Relaxed crystal structures

Cs2NiW3O12 (R32), relaxed in r2SCAN:
{"group": "R32", "cell": {"a": 7.279, "c": 16.954}, "sites": [["Cs", "6c", 0, 0, 0.3693], ["Ni", "3a", 0, 0, 0], ["W", "9e", 0.5267, 0, 0.5], ["O", "18f", 0.878, 0.1177, 0.063], ["O", "18f", 0.1274, 0.8788, 0.1927]]}

Cs2NiW3O12 (R32), relaxed in r2SCAN+U:
{"group": "R32", "cell": {"a": 7.275, "c": 16.977}, "sites": [["Cs", "6c", 0, 0, 0.3695], ["Ni", "3a", 0, 0, 0], ["W", "9e", 0.5243, 0, 0.5], ["O", "18f", 0.8778, 0.1183, 0.0629], ["O", "18f", 0.1272, 0.8787, 0.1925]]}

Cs2PbW3O12 (R32), relaxed in r2SCAN:
{"group": "R32", "cell": {"a": 7.43, "c": 18.165}, "sites": [["Cs", "6c", 0, 0, 0.3731], ["Pb", "3a", 0, 0, 0], ["W", "9e", 0.5312, 0, 0.5], ["O", "18f", 0.8678, 0.1453, 0.0664], ["O", "18f", 0.1252, 0.8782, 0.1818]]}

CsBiWO6 (Pnma), relaxed in r2SCAN:
{"group": "Pnma", "cell": {"a": 7.526, "b": 7.478, "c": 10.526}, "sites": [["Cs", "4c", -0.0012, 0.25, 0.6201], ["Bi", "4a", 0, 0, 0], ["W", "4c", 0.2794, 0.25, 0.2421], ["O", "4c", -0.0017, 0.25, 0.9146], ["O", "4c", 1.0082, 0.25, 0.3022], ["O", "8d", 0.2047, 0.0704, 0.1269], ["O", "8d", 0.8013, 0.069, 0.1313]]}

Rb2PbW3O12 (R32), relaxed in r2SCAN:
{"group": "R32", "cell": {"a": 7.41, "c": 18.033}, "sites": [["Rb", "6c", 0, 0, 0.3656], ["Pb", "3a", 0, 0, 0], ["W", "9e", 0.533, 0, 0.5], ["O", "18f", 0.864, 0.1451, 0.0653], ["O", "18f", 0.1271, 0.8796, 0.1814]]}

Cs2PbW2MoO12 (C2), relaxed in r2SCAN:
{"group": "C2", "cell": {"a": 13.035, "b": 7.406, "c": 7.409, "beta": 125.68}, "sites": [["Cs", "4c", 0.372, 0, 0.1165], ["Pb", "2a", 0, -0.0058, 0], ["Mo", "2b", 0, 0.036, 0.5], ["W", "4c", 0.7667, 0.7333, 0.4976], ["O", "4c", 0.1392, 0.7901, 0.1983], ["O", "4c", 0.9304, 0.9847, 0.2039], ["O", "4c", 0.1307, 0.2064, 0.1974], ["O", "4c", 0.1199, 0.1849, 0.5468], ["O", "4c", 0.3028, 0.9938, 0.5455], ["O", "4c", 0.1213, 0.8077, 0.5495]]}

Tl2WO6 (P321), relaxed in r2SCAN:
{"group": "P321", "cell": {"a": 9.112, "c": 4.992}, "sites": [["Tl", "3e", 0.3838, 0, 0], ["Tl", "3f", 0.72, 0, 0.5], ["W", "1a", 0, 0, 0], ["W", "2d", "1/3", "2/3", 0.4987], ["O", "6g", 0.1252, 0.927, 0.7833], ["O", "6g", 0.3999, 0.5359, 0.7198], ["O", "6g", 0.243, 0.7757, 0.2803]]}

Tl2WO6 (P321), relaxed in r2SCAN:
{"group": "P321", "cell": {"a": 9.107, "c": 10.027}, "sites": [["Tl", "3e", 0.2796, 0, 0], ["Tl", "3f", 0.279, 0, 0.5], ["Tl", "6g", 0.0437, 0.639, 0.2541], ["W", "2c", 0, 0, 0.2442], ["W", "2d", "1/3", "2/3", 0.5236], ["W", "2d", "1/3", "2/3", 0.9707], ["O", "6g", 0.0682, 0.8698, 0.8579], ["O", "6g", 0.0757, 0.8781, 0.3583], ["O", "6g", 0.1312, 0.5483, 0.8807], ["O", "6g", 0.1432, 0.5265, 0.3915], ["O", "6g", 0.207, 0.7412, 0.6126], ["O", "6g", 0.2281, 0.4703, 0.1013]]}

Cs2PbW3O12 (P4332), relaxed in r2SCAN:
{"group": "P4_332", "cell": {"a": 10.473}, "sites": [["Cs", "8c", -0.0053, -0.0053, -0.0053], ["Pb", "4b", 0.625, 0.625, 0.625], ["W", "12d", 0.125, 0.3755, 0.8745], ["O", "24e", 0.6927, 0.4824, 0.4973], ["O", "24e", 0.3179, 0.4955, 0.4928]]}

Cs2PbW3O12 (P213), relaxed in r2SCAN:
{"group": "P2_13", "cell": {"a": 10.488}, "sites": [["Cs", "4a", 0.9977, 0.9977, 0.9977], ["Cs", "4a", 0.2581, 0.2581, 0.2581], ["Pb", "4a", 0.6156, 0.6156, 0.6156], ["W", "12b", 0.6226, 0.3794, 0.3606], ["O", "12b", 0.6942, 0.4763, 0.4945], ["O", "12b", 0.7616, 0.5568, 0.7486], ["O", "12b", 0.3164, 0.4961, 0.4929], ["O", "12b", 0.7546, 0.9302, 0.7546]]}

Cs2PbW3O12 (P-3c1), relaxed in r2SCAN:
{"group": "P-3c1", "cell": {"a": 9.617, "c": 10.23}, "sites": [["Cs", "4d", "1/3", "2/3", 0.0461], ["Pb", "2b", 0, 0, 0], ["W", "6f", 0.2622, 0, 0.25], ["O", "12g", 0.1082, 0.8998, 0.1235], ["O", "12g", 0.4415, 0.1449, 0.181]]}
